Relaxed structures from a DFT study of interstitial H in amorphous In-Ga-Zn oxide (In:Ga:Zn = 5:1:6)

They can include metastable forms and reference structures, such as a clean host or a free molecule. Learned potentials proposed many of the starting structures, and made any amorphous part.

A periodic cell (Ga6In30O90Zn36), relaxed in r2SCAN:
162
Lattice="12.7649 0 0 0 12.7649 0 0 0 12.7649" pbc="T T T"
O 3.419 0.94 0.007
Zn 3.026 6.589 0.181
O 2.947 4.418 0.258
Zn 7.319 8.438 0.296
Ga 1.881 12.727 0.34
O 7.334 10.447 0.386
O 8.557 6.936 0.499
Zn 10.303 7.821 0.481
O 9.339 12.59 0.531
O 5.611 2.971 0.628
Zn 5.905 4.891 0.574
O 5.055 6.668 0.615
Zn 3.663 2.719 0.766
Zn 9.037 2.433 0.86
O 0.006 4.83 0.941
O 9.6 4.376 0.991
O 11.04 2.065 1.167
Ga 11.328 3.873 1.534
O 10.089 9.534 1.597
O 4.095 9.787 1.657
O 5.435 0.05 1.772
O 2.102 6.622 1.833
O 0.574 9.271 1.831
Zn 1.858 4.54 1.915
In 0.119 7.083 1.885
O 11.787 12.319 2.003
Zn 6.253 1.991 2.131
In 5.952 10.65 2.107
O 2.099 12.181 2.074
O 6.751 8.59 2.23
O 8.109 1.619 2.306
O 10.85 6.699 2.287
Ga 5.725 7.08 2.315
O 6.769 5.481 2.38
In 8.859 5.856 2.356
Zn 8.74 12.539 2.468
O 3.037 2.474 2.656
In 11.837 10.459 2.816
Zn 8.629 9.224 2.943
In 3.645 0.435 2.978
In 2.513 10.22 2.959
In 11.579 1.243 3.199
O 11.657 3.413 3.309
O 7.731 11.014 3.309
Zn 2.82 6.706 3.648
O 4.777 6.867 3.818
O 6.285 2.808 3.924
O 8.884 4.225 3.909
O 2.074 4.879 3.887
O 8.743 7.474 3.938
O 4.15 11.276 3.972
O 9.701 0.623 4.148
O 0.254 7.261 4.099
Zn 8.391 2.225 4.214
Zn 6.882 4.661 4.18
O 0.772 10.594 4.193
In 10.881 7.444 4.292
O 2.738 8.582 4.389
O 10.831 9.568 4.37
O 0.293 1.075 4.645
In 2.806 3.043 4.747
Ga 10.541 3.995 4.67
O 3.793 1.121 4.957
Zn 0.901 8.81 5.055
Zn 0.603 5.325 5.179
O 11.344 5.532 5.154
Zn 7.354 11.057 5.252
In 4.575 8.297 5.364
Zn 0.573 12.1 5.391
In 5.738 1.799 5.665
O 6.562 9.025 5.821
O 10.617 2.687 5.932
O 7.091 5.7 5.854
O 6.218 12.496 5.924
Zn 9.883 12.651 5.917
O 1.211 3.463 6.028
In 8.117 7.593 6.015
In 4.151 11.941 5.982
Zn 12.515 2.132 6.145
O 7.672 2.516 6.297
O 4.429 3.377 6.311
O 3.955 6.596 6.428
O 10.198 7.854 6.396
O 8.932 10.894 6.35
O 11.657 11.924 6.432
Zn 5.253 5.186 6.512
In 10.925 9.897 6.491
O 2.063 11.915 6.679
O 0.356 9.129 6.92
O 4.171 9.867 6.881
Zn 11.167 6.226 7.016
Zn 7.886 4.399 7.246
O 0.341 5.777 7.212
O 9.675 5.184 7.6
In 2.199 9.98 7.732
O 4.169 0.55 7.81
Zn 10.518 3.337 7.786
O 9.521 0.169 7.978
In 6.024 9.327 7.963
In 8.056 1.583 8.145
In 1.11 3.941 8.111
Zn 0.439 7.484 8.079
O 12.245 2.572 8.152
O 6.118 4.464 8.212
Ga 2.312 0.179 8.312
O 8.107 8.933 8.333
Zn 11.472 12.349 8.388
In 4.311 2.797 8.47
In 3.728 6.615 8.493
O 5.662 7.428 8.612
O 10.749 10.426 8.617
In 8.644 11.012 8.582
O 2.988 4.648 8.66
O 2.233 8.055 8.693
O 2.152 1.963 8.805
O 9.044 3.126 9.017
O 6.421 11.075 9.012
O 6.264 1.701 9.104
Zn 5.462 12.685 9.103
O 11.581 7.153 9.213
O 2.733 11.322 9.236
O 0.411 12.635 9.214
Zn 10.069 5.822 9.42
In 6.41 5.729 9.825
Zn 8.185 8.251 10.149
In 11.227 9.035 10.06
In 0.271 1.787 10.197
O 8.377 6.345 10.151
O 0.775 3.849 10.425
Zn 1.197 11.304 10.423
O 4.403 6.076 10.525
O 0.471 9.409 10.49
O 4.394 3.062 10.551
Zn 1.832 8.013 10.614
Zn 9.962 2.899 10.723
O 8.482 11.425 10.712
O 11.084 1.368 10.848
In 2.87 4.462 10.879
O 10.597 4.823 11.063
O 6.576 8.609 11.238
Zn 6.59 10.673 11.19
In 6.333 2.67 11.269
O 1.651 6.234 11.315
O 9.67 8.781 11.386
Zn 4.96 7.679 11.515
O 6.301 0.6 11.577
O 6.914 4.705 11.644
In 12.537 5.435 11.616
Zn 8.246 0.341 11.694
O 8.429 2.283 11.791
O 4.822 11.184 11.815
O 3.194 8.339 11.916
Zn 8.792 5.394 11.983
O 11.463 10.997 12.018
O 0.63 0.889 12.195
O 1.782 11.039 12.28
O 12.155 7.556 12.613
In 0.164 9.655 12.616
Zn 3.517 10.072 12.604
In 9.416 10.601 12.563
Ga 4.994 0.013 12.669
In 11.41 0.326 12.707

A periodic cell (Ga6HIn30O90Zn36, charge +1), relaxed in r2SCAN:
163
Lattice="12.7649 0 0 0 12.7649 0 0 0 12.7649" pbc="T T T"
Zn 3.215 6.647 0.121
O 2.981 4.405 0.259
Zn 7.16 8.389 0.302
O 7.192 10.499 0.364
Ga 1.849 12.727 0.371
O 8.513 6.943 0.518
Zn 10.263 7.819 0.494
O 9.327 12.555 0.549
O 5.603 2.924 0.624
Zn 5.889 4.871 0.591
O 5.138 6.669 0.658
Zn 3.649 2.702 0.785
Zn 9.031 2.44 0.873
O 12.761 4.857 0.921
O 9.606 4.372 0.999
O 11.035 2.057 1.157
Ga 11.34 3.866 1.522
O 10.052 9.545 1.605
O 2.14 6.693 1.731
O 4.088 9.815 1.667
O 5.414 0.005 1.752
Zn 1.855 4.631 1.842
O 0.568 9.293 1.839
In 0.132 7.098 1.854
O 11.826 12.314 1.983
O 2.107 12.184 2.095
Zn 6.258 2.031 2.16
In 5.949 10.642 2.179
O 8.103 1.611 2.313
O 10.853 6.718 2.274
O 6.746 8.591 2.264
O 6.791 5.44 2.431
In 8.868 5.85 2.366
Ga 5.76 7.035 2.364
Zn 8.735 12.534 2.481
O 3.109 2.434 2.672
In 11.833 10.473 2.838
In 3.665 0.417 3
Zn 8.62 9.208 2.966
In 2.492 10.227 2.977
In 11.598 1.233 3.189
O 11.681 3.399 3.295
O 7.73 11.017 3.342
Zn 2.829 6.729 3.563
O 2.085 4.892 3.819
O 4.772 6.85 3.847
O 8.907 4.209 3.914
O 6.306 2.793 3.958
O 8.755 7.47 3.966
O 4.186 11.253 3.976
O 9.718 0.612 4.146
O 0.277 7.261 4.075
Zn 8.41 2.217 4.225
Zn 6.93 4.648 4.232
O 0.776 10.596 4.223
In 10.899 7.442 4.284
O 2.738 8.58 4.37
O 10.836 9.566 4.375
O 0.306 1.059 4.648
In 2.826 3.06 4.718
Ga 10.567 3.985 4.657
O 3.805 1.108 4.977
Zn 0.622 5.331 5.139
O 11.368 5.526 5.133
Zn 0.912 8.797 5.073
In 4.569 8.322 5.341
Zn 7.35 11.064 5.282
Zn 0.584 12.098 5.428
In 5.744 1.797 5.698
O 6.553 9.024 5.82
O 10.632 2.69 5.934
O 7.124 5.718 5.893
Zn 9.899 12.628 5.911
O 1.23 3.484 6.002
In 4.125 11.942 5.981
O 6.21 12.478 6.03
Zn 12.531 2.14 6.128
In 8.155 7.62 6.051
O 7.676 2.53 6.32
O 4.437 3.394 6.308
O 10.247 7.849 6.404
O 8.943 10.868 6.355
O 11.666 11.914 6.446
Zn 5.274 5.186 6.492
O 4.063 6.659 6.504
In 10.965 9.884 6.496
O 2.061 11.901 6.752
O 0.374 9.138 6.934
O 4.151 9.892 6.881
Zn 11.19 6.201 6.995
O 0.358 5.793 7.206
Zn 7.893 4.422 7.292
O 9.691 5.204 7.611
O 4.152 0.607 7.783
Zn 10.537 3.361 7.782
In 2.212 9.984 7.804
In 6 9.337 7.925
O 9.536 0.145 7.976
In 8.12 1.598 8.147
O 12.255 2.568 8.14
In 1.097 3.946 8.098
Zn 0.403 7.497 8.096
O 6.1 4.518 8.231
O 8.069 8.869 8.28
Ga 2.322 0.193 8.359
Zn 11.472 12.337 8.398
In 4.306 2.814 8.475
In 3.669 6.584 8.518
O 10.749 10.399 8.623
In 8.662 10.974 8.562
O 2.973 4.624 8.665
O 2.202 8.055 8.717
O 2.144 1.968 8.848
Zn 5.589 12.704 8.827
O 9.064 3.158 9.024
O 5.431 7.665 8.953
O 6.432 11.062 9.018
O 6.308 1.709 9.091
O 0.42 12.626 9.214
O 11.598 7.139 9.293
O 2.796 11.356 9.343
Zn 10.04 5.843 9.432
In 6.359 5.64 9.934
O 8.314 6.329 10.146
Zn 8.163 8.236 10.134
In 11.212 9.039 10.101
In 0.258 1.795 10.195
O 0.753 3.86 10.425
O 4.419 3.059 10.55
O 0.459 9.438 10.505
Zn 1.154 11.325 10.455
O 4.37 6.015 10.583
Zn 1.752 8 10.64
Zn 9.96 2.917 10.742
O 8.512 11.423 10.693
O 11.071 1.37 10.839
H 4.062 11.378 10.838
In 2.844 4.431 10.899
Zn 4.912 7.92 10.956
O 10.57 4.841 11.076
O 6.606 8.702 11.235
Zn 6.634 10.727 11.151
In 6.337 2.603 11.282
O 1.65 6.236 11.335
O 9.629 8.769 11.388
O 6.311 0.496 11.585
In 12.516 5.474 11.589
O 4.623 11.202 11.632
Zn 8.289 0.326 11.687
O 6.941 4.633 11.695
O 8.427 2.248 11.795
O 3.262 8.371 11.779
Zn 8.785 5.405 12.01
O 11.405 10.987 11.995
O 0.61 0.854 12.181
O 1.767 11.033 12.31
O 12.123 7.593 12.606
In 0.102 9.684 12.638
In 9.347 10.568 12.584
Ga 4.984 0.05 12.69
In 11.381 0.312 12.697
O 3.393 0.923 12.739
Zn 3.413 9.995 12.702

A periodic cell (Ga6HIn30O90Zn36, charge +1), relaxed in HSE06:
163
Lattice="12.7649 0 0 0 12.7649 0 0 0 12.7649" pbc="T T T"
Zn 3.205 6.629 0.127
O 2.962 4.396 0.251
Zn 7.184 8.387 0.296
O 7.223 10.505 0.354
Ga 1.853 12.711 0.363
O 8.538 6.942 0.508
Zn 10.284 7.826 0.484
O 9.335 12.558 0.541
O 5.597 2.923 0.625
Zn 5.898 4.869 0.591
O 5.12 6.649 0.678
Zn 3.644 2.701 0.792
Zn 9.039 2.434 0.868
O 12.761 4.824 0.939
O 9.619 4.367 1.001
O 11.036 2.05 1.19
Ga 11.338 3.853 1.548
O 10.059 9.552 1.581
O 2.124 6.679 1.736
O 4.094 9.864 1.677
O 5.394 0.004 1.754
O 0.553 9.299 1.824
Zn 1.852 4.627 1.856
In 0.134 7.12 1.859
O 11.783 12.319 2.023
In 5.973 10.648 2.128
O 2.112 12.19 2.089
Zn 6.252 2.011 2.157
O 6.739 8.594 2.238
O 8.097 1.608 2.299
In 8.885 5.849 2.343
O 10.868 6.709 2.275
O 6.812 5.456 2.422
Ga 5.764 7.037 2.364
Zn 8.75 12.54 2.473
O 3.12 2.437 2.687
In 11.851 10.474 2.835
Zn 8.617 9.217 2.915
In 3.648 0.422 3.016
In 2.512 10.252 2.999
In 11.586 1.233 3.219
O 11.679 3.395 3.315
O 7.715 11.018 3.325
Zn 2.837 6.736 3.558
O 2.103 4.893 3.839
O 4.779 6.877 3.848
O 8.926 4.213 3.904
O 8.764 7.473 3.907
O 6.316 2.782 3.959
O 4.135 11.294 4.007
O 0.273 7.266 4.067
O 9.704 0.624 4.154
Zn 8.412 2.223 4.203
Zn 6.946 4.634 4.203
O 0.785 10.604 4.204
In 10.903 7.439 4.269
O 2.748 8.59 4.372
O 10.873 9.552 4.366
O 0.285 1.043 4.661
In 2.845 3.07 4.729
Ga 10.574 4.002 4.671
O 3.813 1.134 4.982
O 11.364 5.547 5.145
Zn 0.907 8.81 5.053
Zn 0.628 5.334 5.157
Zn 7.345 11.094 5.266
In 4.556 8.31 5.367
Zn 0.576 12.083 5.438
In 5.753 1.803 5.696
O 6.545 8.983 5.841
O 10.65 2.702 5.932
O 7.124 5.706 5.86
In 8.125 7.589 5.942
Zn 9.89 12.638 5.923
O 1.26 3.476 6.011
In 4.115 11.964 5.996
O 6.191 12.494 6.006
Zn 12.548 2.159 6.126
O 7.673 2.528 6.33
O 4.454 3.381 6.337
O 8.925 10.883 6.347
O 10.179 7.859 6.358
O 11.647 11.891 6.437
Zn 5.287 5.179 6.522
O 4.074 6.651 6.525
In 10.914 9.882 6.478
O 2.061 11.898 6.76
O 0.398 9.146 6.922
O 4.165 9.895 6.883
Zn 11.167 6.245 7.012
O 0.363 5.777 7.2
Zn 7.908 4.429 7.278
O 9.704 5.184 7.613
O 4.139 0.587 7.804
Zn 10.555 3.354 7.781
In 2.23 9.976 7.794
In 6.019 9.337 7.936
O 9.507 0.148 7.987
In 1.107 3.946 8.1
Zn 0.441 7.493 8.05
In 8.113 1.616 8.154
O 12.279 2.582 8.151
O 6.143 4.549 8.236
O 8.068 8.931 8.342
Ga 2.307 0.175 8.371
Zn 11.472 12.311 8.383
In 4.275 2.784 8.479
In 3.674 6.581 8.529
O 10.738 10.396 8.6
In 8.653 10.989 8.571
O 2.973 4.622 8.669
O 2.213 8.052 8.724
O 2.15 1.952 8.854
Zn 5.581 12.715 8.861
O 9.091 3.138 9.027
O 5.417 7.682 8.96
O 6.417 11.07 9.021
O 6.308 1.716 9.089
O 11.54 7.167 9.139
O 0.407 12.63 9.222
O 2.762 11.332 9.343
Zn 10.029 5.827 9.435
In 6.364 5.643 9.939
In 11.202 9.006 10.032
In 0.263 1.789 10.205
O 8.31 6.336 10.157
Zn 8.162 8.244 10.16
O 0.777 3.833 10.446
O 4.425 3.067 10.535
O 0.419 9.413 10.512
Zn 1.123 11.305 10.455
O 4.379 6.011 10.573
Zn 1.744 7.992 10.645
Zn 9.957 2.91 10.75
O 8.508 11.428 10.695
O 11.096 1.397 10.882
In 2.854 4.427 10.896
H 4.057 11.368 10.861
Zn 4.898 7.922 10.952
O 10.597 4.854 11.077
Zn 6.639 10.716 11.147
In 6.327 2.607 11.286
O 1.637 6.215 11.314
O 6.594 8.696 11.252
O 9.671 8.787 11.374
O 6.29 0.509 11.589
In 12.546 5.401 11.636
O 4.619 11.201 11.649
Zn 8.266 0.323 11.708
O 6.937 4.629 11.688
O 8.412 2.25 11.795
O 3.251 8.357 11.793
Zn 8.789 5.405 12.002
O 11.425 11.025 12.027
O 0.614 0.844 12.19
O 1.751 11.015 12.311
O 12.145 7.577 12.617
In 0.074 9.674 12.63
In 9.378 10.585 12.559
Ga 4.97 0.056 12.694
In 11.394 0.326 12.722
O 3.384 0.922 12.734
Zn 3.399 9.984 12.711

A periodic cell (Ga6HIn30O90Zn36, charge +1), relaxed in r2SCAN:
163
Lattice="12.7649 0 0 0 12.7649 0 0 0 12.7649" pbc="T T T"
O 2.981 4.413 0.202
Zn 3.157 6.608 0.194
Zn 7.21 8.331 0.348
Ga 1.867 12.74 0.303
O 7.287 10.38 0.435
O 8.535 6.896 0.548
Zn 10.283 7.775 0.492
O 9.345 12.499 0.509
Zn 3.634 2.69 0.741
O 5.577 2.902 0.678
Zn 5.895 4.83 0.697
O 5.087 6.613 0.707
Zn 9.052 2.4 0.852
O 0.015 4.812 0.912
O 9.61 4.337 1.011
O 11.048 2.024 1.128
Ga 11.349 3.832 1.508
O 10.06 9.489 1.607
O 4.057 9.751 1.703
O 5.373 0.011 1.765
O 2.099 6.589 1.778
O 0.564 9.255 1.828
Zn 1.868 4.513 1.877
In 0.111 7.05 1.86
O 2.081 12.207 2.037
O 11.795 12.277 1.956
Zn 6.253 1.894 2.146
In 5.925 10.623 2.133
O 8.114 1.548 2.264
O 10.842 6.68 2.276
O 6.684 8.548 2.307
In 8.862 5.815 2.39
Ga 5.706 7.003 2.42
Zn 8.747 12.477 2.443
O 6.773 5.436 2.477
O 2.96 2.512 2.613
In 11.791 10.429 2.794
In 3.597 0.471 2.965
Zn 8.578 9.185 2.951
In 2.455 10.25 2.95
In 11.59 1.199 3.16
O 11.679 3.366 3.283
O 7.719 10.998 3.304
Zn 2.773 6.736 3.584
O 6.343 2.758 3.918
O 8.911 4.15 3.898
O 2.067 4.908 3.883
O 4.728 6.802 3.938
O 8.729 7.462 3.968
O 4.085 11.312 3.951
O 9.711 0.581 4.139
O 0.238 7.237 4.069
Zn 8.405 2.163 4.165
O 0.737 10.603 4.181
Zn 6.948 4.602 4.253
In 10.856 7.429 4.285
O 2.697 8.564 4.385
O 10.832 9.55 4.371
O 0.295 1.061 4.614
In 2.821 3.102 4.727
Ga 10.565 3.93 4.654
O 3.804 1.205 4.925
Zn 0.834 8.807 5.007
Zn 0.573 5.317 5.15
O 11.327 5.499 5.109
In 4.595 8.453 5.231
Zn 7.336 11.08 5.246
Zn 0.527 12.1 5.393
In 5.75 1.842 5.678
O 6.556 9.144 5.714
O 10.649 2.651 5.945
O 7.2 5.697 5.874
In 4.11 12.015 5.936
O 6.194 12.531 5.893
Zn 9.873 12.647 5.934
O 1.233 3.465 6.031
Zn 12.549 2.116 6.125
In 8.099 7.661 6.075
O 7.677 2.519 6.337
O 4.467 3.515 6.285
O 10.211 7.84 6.41
O 8.914 10.839 6.362
In 10.923 9.89 6.483
O 11.639 11.923 6.467
Zn 5.372 5.278 6.562
O 4.076 9.968 6.721
O 2.025 11.981 6.672
O 4.796 7.119 6.935
O 0.282 9.145 6.866
Zn 11.142 6.174 6.959
O 0.323 5.782 7.186
Zn 7.966 4.389 7.257
In 2.126 9.997 7.632
O 4.165 0.61 7.748
O 9.742 5.127 7.654
Zn 10.55 3.277 7.81
In 5.875 9.355 7.823
O 9.493 0.134 7.984
In 1.112 3.962 8.106
Zn 0.269 7.504 8.065
In 8.05 1.567 8.173
O 12.297 2.537 8.15
O 6.186 4.466 8.209
O 7.841 8.653 8.211
Ga 2.323 0.203 8.311
Zn 11.447 12.338 8.428
In 4.36 2.85 8.452
In 8.598 10.95 8.54
O 2.995 4.739 8.624
In 3.626 6.756 8.569
O 2.043 8.059 8.616
O 10.675 10.378 8.627
O 6.475 11.092 8.825
O 2.235 1.992 8.872
Zn 5.512 12.675 8.927
O 9.06 3.094 9.036
O 6.247 1.69 9.142
O 2.773 11.279 9.176
O 0.449 12.626 9.194
O 11.556 7.146 9.323
O 4.523 8.876 9.364
Zn 10.055 5.807 9.457
H 4.033 9.709 9.519
In 6.399 5.333 10.039
Zn 8.145 8.121 10.106
In 11.203 9.063 10.131
In 0.276 1.779 10.189
O 8.295 6.21 10.162
O 0.785 3.848 10.405
O 4.572 6.255 10.362
Zn 1.245 11.284 10.391
O 4.614 3.375 10.493
O 0.464 9.431 10.487
Zn 1.779 8.025 10.598
Zn 9.983 2.859 10.732
O 8.431 11.323 10.695
O 11.079 1.292 10.784
In 2.855 4.474 10.85
O 10.607 4.786 11.087
O 1.684 6.228 11.236
Zn 4.885 8.002 11.21
Zn 6.591 10.628 11.232
O 6.655 8.591 11.259
In 6.355 2.548 11.395
O 9.605 8.691 11.365
O 6.318 0.502 11.633
In 12.546 5.463 11.586
Zn 8.274 0.252 11.67
O 8.462 2.18 11.781
O 4.791 11.1 11.799
O 7.006 4.562 11.852
O 3.139 8.323 11.934
O 11.405 10.905 11.971
Zn 8.847 5.358 12.051
O 0.599 0.88 12.172
O 1.776 11.041 12.266
O 12.148 7.542 12.596
In 0.165 9.652 12.617
In 9.357 10.501 12.569
In 11.384 0.264 12.665
O 3.413 0.93 12.674
Zn 3.472 10.045 12.672
Ga 4.957 12.697 12.662

A periodic cell (Ga6HIn30O90Zn36, charge +1), relaxed in HSE06:
163
Lattice="12.7649 0 0 0 12.7649 0 0 0 12.7649" pbc="T T T"
O 2.964 4.398 0.193
Zn 3.158 6.589 0.199
Zn 7.242 8.319 0.326
Ga 1.871 12.721 0.294
O 7.337 10.374 0.426
O 8.569 6.892 0.538
Zn 10.306 7.783 0.493
O 9.343 12.504 0.493
Zn 3.632 2.685 0.745
O 5.576 2.902 0.674
Zn 5.912 4.827 0.696
O 5.08 6.592 0.719
Zn 9.056 2.392 0.846
O 0.013 4.779 0.935
O 9.616 4.332 1.021
O 11.046 2.017 1.157
Ga 11.342 3.819 1.534
O 10.07 9.496 1.591
O 4.066 9.791 1.733
O 5.358 0.014 1.772
O 2.083 6.571 1.776
O 0.547 9.258 1.817
Zn 1.869 4.504 1.893
In 0.113 7.068 1.872
O 2.082 12.214 2.029
O 11.741 12.28 1.995
In 5.953 10.621 2.067
Zn 6.246 1.892 2.15
O 8.105 1.546 2.253
O 10.852 6.675 2.286
O 6.691 8.548 2.263
In 8.879 5.822 2.38
Ga 5.717 7.008 2.409
Zn 8.754 12.481 2.435
O 6.798 5.454 2.471
O 2.969 2.518 2.624
In 11.801 10.428 2.79
Zn 8.574 9.187 2.915
In 3.577 0.478 2.98
In 2.469 10.278 2.975
In 11.574 1.199 3.189
O 11.671 3.36 3.303
O 7.7 10.997 3.286
Zn 2.783 6.744 3.571
O 6.354 2.771 3.922
O 8.927 4.166 3.9
O 2.089 4.912 3.908
O 4.734 6.832 3.918
O 8.733 7.474 3.951
O 4.011 11.368 3.989
O 9.696 0.596 4.146
Zn 8.408 2.18 4.139
O 0.233 7.239 4.064
Zn 6.969 4.618 4.243
O 0.74 10.61 4.164
In 10.854 7.426 4.282
O 2.702 8.572 4.381
O 10.875 9.535 4.369
O 0.274 1.045 4.623
In 2.839 3.114 4.74
Ga 10.572 3.95 4.67
O 3.814 1.238 4.928
Zn 0.828 8.816 4.986
O 11.329 5.517 5.127
Zn 0.582 5.326 5.166
Zn 7.316 11.088 5.231
In 4.574 8.43 5.256
Zn 0.526 12.088 5.401
In 5.762 1.851 5.669
O 6.532 9.127 5.719
O 10.665 2.665 5.945
O 7.196 5.717 5.869
O 6.172 12.545 5.869
Zn 9.864 12.642 5.934
O 1.258 3.457 6.04
In 8.085 7.674 6.045
In 4.096 12.042 5.955
Zn 12.562 2.134 6.119
O 7.672 2.528 6.345
O 4.484 3.494 6.323
O 8.901 10.844 6.347
O 10.18 7.855 6.385
In 10.905 9.886 6.469
O 11.624 11.901 6.459
Zn 5.382 5.267 6.592
O 4.076 9.974 6.719
O 2.021 11.982 6.689
O 4.728 7.079 6.917
O 0.307 9.152 6.857
Zn 11.129 6.208 6.981
Zn 7.975 4.406 7.245
O 0.334 5.766 7.188
In 2.138 9.993 7.625
O 9.753 5.114 7.656
O 4.154 0.586 7.779
Zn 10.568 3.275 7.807
In 5.881 9.392 7.816
O 9.47 0.136 7.983
Zn 0.316 7.498 8.03
In 1.117 3.952 8.107
In 8.055 1.591 8.17
O 12.315 2.546 8.162
O 6.221 4.489 8.225
O 7.825 8.671 8.206
Ga 2.312 0.185 8.331
Zn 11.445 12.316 8.411
In 4.342 2.823 8.46
In 8.594 10.963 8.528
O 2.983 4.728 8.64
In 3.614 6.736 8.573
O 2.061 8.062 8.637
O 10.658 10.372 8.609
O 6.49 11.123 8.78
O 2.234 1.973 8.881
O 9.091 3.078 9.04
Zn 5.523 12.697 8.958
O 6.256 1.71 9.125
O 11.505 7.169 9.181
O 2.737 11.254 9.185
O 0.432 12.623 9.205
O 4.538 8.892 9.343
Zn 10.056 5.784 9.465
H 4.027 9.707 9.494
In 6.42 5.354 10.035
Zn 8.146 8.134 10.097
In 11.197 9.024 10.066
In 0.272 1.767 10.199
O 8.306 6.225 10.171
O 4.594 6.257 10.336
O 0.794 3.816 10.431
Zn 1.208 11.263 10.397
O 4.594 3.352 10.486
O 0.425 9.403 10.503
Zn 1.767 8.011 10.616
Zn 9.975 2.849 10.745
O 8.422 11.323 10.685
O 11.095 1.313 10.829
In 2.845 4.446 10.85
O 10.633 4.795 11.096
O 1.673 6.2 11.219
Zn 4.88 8.006 11.175
O 6.655 8.586 11.258
O 9.636 8.714 11.341
Zn 6.604 10.616 11.258
In 6.339 2.556 11.392
O 6.284 0.511 11.605
In 12.575 5.396 11.64
Zn 8.247 0.249 11.678
O 8.438 2.181 11.783
O 7.002 4.559 11.834
O 3.146 8.307 11.936
O 4.818 11.079 11.872
Zn 8.855 5.354 12.05
O 11.425 10.944 12.006
O 0.601 0.861 12.176
O 1.766 11.018 12.269
In 9.392 10.517 12.545
O 12.165 7.521 12.608
In 0.136 9.646 12.617
In 11.392 0.276 12.692
O 3.406 0.924 12.669
Zn 3.458 10.026 12.693
Ga 4.95 12.706 12.67

A periodic cell (Ga6HIn30O90Zn36, charge +1), relaxed in r2SCAN:
163
Lattice="12.7649 0 0 0 12.7649 0 0 0 12.7649" pbc="T T T"
Zn 3.178 6.358 0.223
O 2.882 4.324 0.269
Zn 7.256 8.415 0.337
O 7.327 10.45 0.446
Ga 1.874 12.727 0.365
O 8.532 6.934 0.527
Zn 10.278 7.818 0.508
O 9.319 12.6 0.547
O 5.611 2.96 0.624
Zn 5.948 4.894 0.596
O 5.044 6.676 0.614
Zn 3.672 2.678 0.812
Zn 9.022 2.421 0.886
O 12.753 4.843 0.946
O 9.58 4.368 1.007
O 11.026 2.063 1.177
Ga 11.312 3.872 1.534
O 10.092 9.542 1.617
O 4.052 9.674 1.67
O 5.44 0.041 1.773
O 2.124 6.639 1.792
Zn 1.797 4.53 1.921
In 0.125 7.077 1.879
O 0.557 9.265 1.854
O 11.825 12.319 1.995
In 5.916 10.635 2.134
O 2.143 12.155 2.086
Zn 6.239 2.014 2.156
O 8.088 1.619 2.338
O 10.844 6.703 2.279
Ga 5.681 7.07 2.33
O 6.707 8.585 2.269
O 6.753 5.484 2.392
In 8.85 5.854 2.373
Zn 8.707 12.534 2.48
O 3.074 2.425 2.696
In 11.83 10.475 2.844
Zn 8.603 9.228 2.941
In 3.673 0.401 3.026
In 2.498 10.203 2.991
In 11.581 1.233 3.203
O 11.663 3.404 3.308
O 7.712 11.009 3.328
Zn 2.792 6.703 3.628
O 4.744 6.842 3.837
O 6.245 2.825 3.94
O 8.873 4.214 3.912
O 2.061 4.856 3.867
O 8.738 7.486 3.942
O 4.186 11.233 3.986
O 0.259 7.235 4.087
O 9.705 0.612 4.156
Zn 8.389 2.218 4.237
Zn 6.878 4.663 4.194
O 0.773 10.599 4.22
In 10.877 7.446 4.28
O 2.714 8.564 4.412
O 10.847 9.562 4.391
O 0.295 1.063 4.656
Ga 10.531 3.973 4.661
In 2.806 3.019 4.754
O 3.789 1.085 5.016
Zn 0.581 5.301 5.149
O 11.325 5.523 5.115
Zn 0.866 8.797 5.05
In 4.569 8.308 5.349
Zn 7.349 11.067 5.262
Zn 0.578 12.101 5.431
In 5.746 1.795 5.677
O 6.542 9.022 5.839
O 10.624 2.691 5.949
O 7.104 5.71 5.861
Zn 9.885 12.635 5.924
O 1.218 3.453 6.031
In 8.12 7.612 6.02
In 4.157 11.93 6.04
O 6.213 12.498 5.951
Zn 12.514 2.125 6.151
O 7.679 2.53 6.292
O 4.425 3.352 6.353
O 10.202 7.837 6.406
O 8.924 10.878 6.362
Zn 5.267 5.154 6.506
O 4.051 6.624 6.483
In 10.915 9.889 6.506
O 11.656 11.917 6.457
O 2.062 11.898 6.735
O 0.304 9.114 6.911
O 4.14 9.858 6.887
Zn 11.135 6.174 6.967
O 0.302 5.751 7.186
Zn 7.889 4.419 7.267
O 9.678 5.171 7.635
In 2.153 9.935 7.717
Zn 10.518 3.323 7.811
O 9.517 0.154 7.991
O 4.163 0.477 7.952
Zn 0.349 7.461 8.045
In 5.997 9.362 7.957
In 8.068 1.583 8.132
In 1.09 3.947 8.104
O 12.252 2.57 8.175
O 6.125 4.541 8.224
O 8.066 8.9 8.32
Ga 2.31 0.12 8.399
Zn 11.463 12.336 8.408
In 4.274 2.736 8.486
In 3.683 6.583 8.501
O 2.145 7.984 8.645
O 10.724 10.404 8.634
In 8.621 11 8.589
O 2.969 4.625 8.675
O 2.134 1.934 8.871
O 5.475 7.619 8.926
O 9.044 3.116 9.039
O 6.424 11.094 9.024
O 6.275 1.775 9.075
O 0.404 12.627 9.243
O 11.629 7.106 9.336
O 2.678 11.192 9.305
Zn 5.517 12.742 9.295
Zn 10.068 5.817 9.445
In 6.393 5.69 9.893
In 11.196 9.018 10.08
In 0.274 1.811 10.213
O 8.356 6.347 10.155
Zn 8.189 8.255 10.157
O 0.764 3.937 10.439
H 3.418 9.752 10.448
O 0.422 9.402 10.544
Zn 1.109 11.297 10.474
O 4.401 3.067 10.553
O 4.356 6.045 10.608
Zn 1.714 7.973 10.57
O 8.478 11.418 10.733
Zn 9.948 2.916 10.754
O 11.091 1.399 10.863
In 2.85 4.421 10.886
Zn 4.97 7.851 11
O 10.596 4.835 11.098
O 3.373 8.977 11.055
Zn 6.607 10.682 11.243
In 6.336 2.668 11.267
O 6.634 8.656 11.285
O 9.658 8.778 11.419
O 6.243 0.566 11.46
O 1.757 6.337 11.49
In 12.544 5.514 11.631
Zn 8.24 0.335 11.682
O 6.938 4.687 11.676
O 8.407 2.258 11.811
O 4.833 11.17 11.892
Zn 8.811 5.411 12.006
O 11.433 11.023 12.013
O 0.629 0.877 12.2
O 1.752 11.02 12.327
O 12.136 7.554 12.62
In 9.395 10.601 12.594
Ga 4.999 0.028 12.677
In 11.396 0.338 12.713
In 0.089 9.678 12.661
Zn 3.483 10.105 12.702
O 3.411 0.931 12.759
